Relaxed structures: Fd-3m YNi2(100) on Pnma TiSi(210)

2 cells of YNi2(100) on 1 of TiSi(210), with [011] along [001]; the film is strained by −0.7% and −3.0% in the plane and +1.9% along its normal. The learned potential PET-MAD placed the film on the substrate, for up to three pairs of terminations. DFT then relaxed up to 6 Å on each side of the interface, with the rest of the substrate held and the rest of the film rigid, and the same atoms of each slab alone.

The interface (28 Ni, 20 Si, 20 Ti and 14 Y atoms), relaxed in r2SCAN+rVV10:
82
Lattice="4.9881 0 0 0 9.7399 0 0 0 38.4" pbc="T T F"
Si 0.737 1.668 7.13
Si 1.755 6.538 7.129
Ti 1.88 4.033 7.569
Ti 0.613 8.901 7.567
Si 4.323 3.433 7.842
Si 3.159 8.303 7.841
Ti 3.141 1.139 7.986
Ti 4.34 6.01 7.988
Si 0.66 4.338 9.712
Si 1.832 9.208 9.711
Ti 0.654 1.777 9.798
Ti 1.839 6.647 9.798
Ti 3.108 3.752 10.309
Ti 4.372 8.623 10.309
Si 3.243 1.203 10.488
Si 4.238 6.073 10.489
Si 1.772 2.121 12.104
Si 0.722 6.991 12.104
Ti 0.639 4.425 12.25
Ti 1.855 9.295 12.25
Ti 4.349 1.549 12.741
Ti 3.133 6.419 12.741
Si 3.22 3.856 12.895
Si 4.263 8.726 12.896
Si 1.766 4.797 14.528
Si 0.729 9.667 14.528
Ti 1.889 2.237 14.655
Ti 0.606 7.107 14.655
Ti 4.356 4.245 15.224
Ti 3.127 9.115 15.224
Si 4.311 1.67 15.28
Si 3.173 6.54 15.28
Si 0.77 2.586 16.978
Si 1.726 7.456 16.977
Ti 0.535 0.006 17.086
Ti 1.961 4.876 17.085
Ti 3.209 2.048 17.503
Ti 4.276 6.918 17.503
Si 4.454 4.369 17.87
Si 3.029 9.239 17.872
Ni 3.647 0.807 19.626
Ni 3.843 5.677 19.627
Ni 3.509 3.366 19.658
Ni 3.981 8.236 19.657
Y 1.05 2.149 19.897
Y 1.452 7.02 19.896
Ni 0 4.514 21.402
Ni 2.418 4.564 21.404
Ni 0.085 9.434 21.404
Ni 2.503 9.384 21.402
Y 3.653 2.098 22.116
Y 3.838 6.968 22.115
Ni 1.245 0.891 23.142
Ni 1.218 3.302 23.13
Ni 1.258 5.761 23.142
Ni 1.285 8.172 23.13
Y 3.739 4.533 24.005
Y 3.752 9.403 24.005
Ni 0.005 2.101 24.926
Ni 2.498 2.101 24.926
Ni 0.005 6.971 24.926
Ni 2.498 6.971 24.926
Y 1.252 4.537 25.821
Y 1.252 9.406 25.821
Ni 3.747 0.88 26.731
Ni 3.746 3.321 26.73
Ni 3.747 5.75 26.731
Ni 3.746 8.191 26.73
Y 1.252 2.101 27.612
Y 1.252 6.971 27.612
Ni 2.514 4.537 28.569
Ni 4.973 4.535 28.571
Ni 2.514 9.407 28.569
Ni 4.973 9.405 28.571
Y 3.746 2.096 29.36
Y 3.746 6.966 29.36
Ni 1.252 0.899 30.256
Ni 1.256 3.297 30.251
Ni 1.252 5.769 30.256
Ni 1.256 8.167 30.251
Y 3.751 4.53 31.326
Y 3.751 9.4 31.326

The strained slab of Fd-3m YNi2(100) alone (28 Ni and 14 Y atoms), relaxed in r2SCAN+rVV10:
42
Lattice="4.9881 0 0 0 9.7399 0 0 0 25.6" pbc="T T F"
Ni 3.749 0.844 7.013
Ni 3.749 3.297 7.013
Ni 3.749 5.714 7.013
Ni 3.749 8.167 7.013
Y 1.255 2.071 7.268
Y 1.255 6.941 7.268
Ni 0.04 4.506 8.627
Ni 2.469 4.506 8.627
Ni 0.04 9.376 8.627
Ni 2.469 9.376 8.627
Y 3.748 2.071 9.415
Y 3.748 6.941 9.415
Ni 1.254 0.851 10.368
Ni 1.254 3.292 10.368
Ni 1.254 5.721 10.368
Ni 1.254 8.162 10.368
Y 3.748 4.506 11.296
Y 3.748 9.376 11.296
Ni 0.007 2.071 12.176
Ni 2.501 2.071 12.176
Ni 0.007 6.941 12.176
Ni 2.501 6.941 12.176
Y 1.254 4.507 13.071
Y 1.254 9.377 13.071
Ni 3.749 0.851 13.98
Ni 3.748 3.291 13.979
Ni 3.749 5.721 13.98
Ni 3.748 8.161 13.979
Y 1.255 2.072 14.862
Y 1.255 6.942 14.862
Ni 2.517 4.507 15.819
Ni 4.976 4.505 15.82
Ni 2.517 9.377 15.819
Ni 4.976 9.375 15.82
Y 3.748 2.067 16.61
Y 3.748 6.936 16.61
Ni 1.254 0.87 17.505
Ni 1.258 3.268 17.5
Ni 1.254 5.739 17.505
Ni 1.258 8.138 17.5
Y 3.753 4.5 18.576
Y 3.753 9.37 18.576

The interface (28 Ni, 20 Si, 20 Ti and 14 Y atoms), relaxed in r2SCAN+rVV10:
82
Lattice="4.9881 0 0 0 9.7399 0 0 0 38.4" pbc="T T F"
Si 0.737 1.668 7.441
Si 1.755 6.538 7.44
Ti 1.88 4.033 7.88
Ti 0.613 8.901 7.878
Si 4.323 3.433 8.153
Si 3.159 8.303 8.152
Ti 3.141 1.139 8.297
Ti 4.34 6.01 8.299
Si 0.66 4.338 10.023
Si 1.832 9.208 10.021
Ti 0.654 1.777 10.109
Ti 1.839 6.647 10.109
Ti 3.108 3.752 10.619
Ti 4.372 8.623 10.62
Si 3.243 1.203 10.799
Si 4.238 6.073 10.8
Si 1.772 2.121 12.414
Si 0.722 6.991 12.414
Ti 0.639 4.425 12.56
Ti 1.855 9.295 12.56
Ti 4.349 1.549 13.052
Ti 3.133 6.419 13.052
Si 3.222 3.857 13.221
Si 4.261 8.727 13.221
Si 1.751 4.79 14.845
Si 0.745 9.659 14.845
Ti 1.89 2.223 14.941
Ti 0.605 7.093 14.941
Si 4.298 1.667 15.581
Ti 4.338 4.25 15.605
Si 3.186 6.537 15.581
Ti 3.146 9.121 15.605
Si 0.757 2.636 17.174
Si 1.74 7.506 17.174
Ti 1.996 4.864 17.39
Ti 0.501 9.734 17.391
Ti 3.244 2.05 17.81
Ti 4.241 6.92 17.809
Si 4.473 4.387 18.483
Si 3.013 9.257 18.484
Y 1.011 1.995 19.766
Y 1.486 6.865 19.765
Ni 3.58 3.231 20.347
Ni 3.91 8.101 20.346
Ni 3.651 0.796 20.36
Ni 3.838 5.666 20.36
Y 1.214 4.429 21.48
Y 1.292 9.299 21.479
Ni 2.459 2.011 22.251
Ni 4.902 2.005 22.283
Ni 0.046 6.881 22.251
Ni 2.591 6.875 22.282
Y 3.729 4.442 23.176
Y 3.766 9.312 23.175
Ni 1.242 0.79 24.069
Ni 1.238 3.22 24.075
Ni 1.263 5.66 24.069
Ni 1.268 8.09 24.075
Y 3.738 2.005 25.006
Y 3.755 6.875 25.007
Ni 0.006 4.44 25.884
Ni 2.499 4.44 25.885
Ni 0.006 9.31 25.884
Ni 2.499 9.31 25.885
Y 1.253 2.003 26.78
Y 1.253 6.873 26.78
Ni 3.748 0.771 27.679
Ni 3.748 3.236 27.678
Ni 3.748 5.641 27.679
Ni 3.748 8.106 27.678
Y 1.255 4.438 28.629
Y 1.255 9.308 28.629
Ni 2.531 2.005 29.411
Ni 4.966 2.005 29.408
Ni 2.531 6.875 29.411
Ni 4.966 6.875 29.408
Y 3.747 4.438 30.738
Y 3.747 9.308 30.738
Ni 1.254 0.785 31.033
Ni 1.257 3.229 31.036
Ni 1.254 5.655 31.033
Ni 1.257 8.1 31.036

The strained slab of Fd-3m YNi2(100) alone (28 Ni and 14 Y atoms), relaxed in r2SCAN+rVV10:
42
Lattice="4.9881 0 0 0 9.7399 0 0 0 25.6" pbc="T T F"
Y 0.913 1.97 7.012
Y 1.596 6.843 7.012
Ni 3.672 0.725 8.091
Ni 3.673 3.216 8.089
Ni 3.828 5.596 8.09
Ni 3.827 8.087 8.091
Y 1.256 4.406 8.984
Y 1.254 9.277 8.987
Ni 2.423 1.972 9.771
Ni 4.957 1.972 9.788
Ni 0.087 6.842 9.772
Ni 2.542 6.842 9.788
Y 3.75 4.407 10.743
Y 3.748 9.277 10.745
Ni 1.242 0.762 11.635
Ni 1.242 3.182 11.635
Ni 1.268 5.631 11.634
Ni 1.268 8.052 11.635
Y 3.742 1.973 12.544
Y 3.756 6.842 12.544
Ni 0.008 4.407 13.432
Ni 2.502 4.407 13.432
Ni 0.008 9.277 13.432
Ni 2.502 9.277 13.432
Y 1.255 1.971 14.328
Y 1.255 6.841 14.328
Ni 3.75 0.739 15.227
Ni 3.751 3.203 15.226
Ni 3.75 5.609 15.227
Ni 3.751 8.073 15.226
Y 1.258 4.406 16.176
Y 1.258 9.276 16.176
Ni 2.534 1.973 16.958
Ni 4.968 1.973 16.956
Ni 2.534 6.843 16.958
Ni 4.968 6.843 16.956
Y 3.749 4.406 18.286
Y 3.749 9.276 18.286
Ni 1.256 0.752 18.581
Ni 1.259 3.197 18.584
Ni 1.256 5.622 18.581
Ni 1.259 8.067 18.584
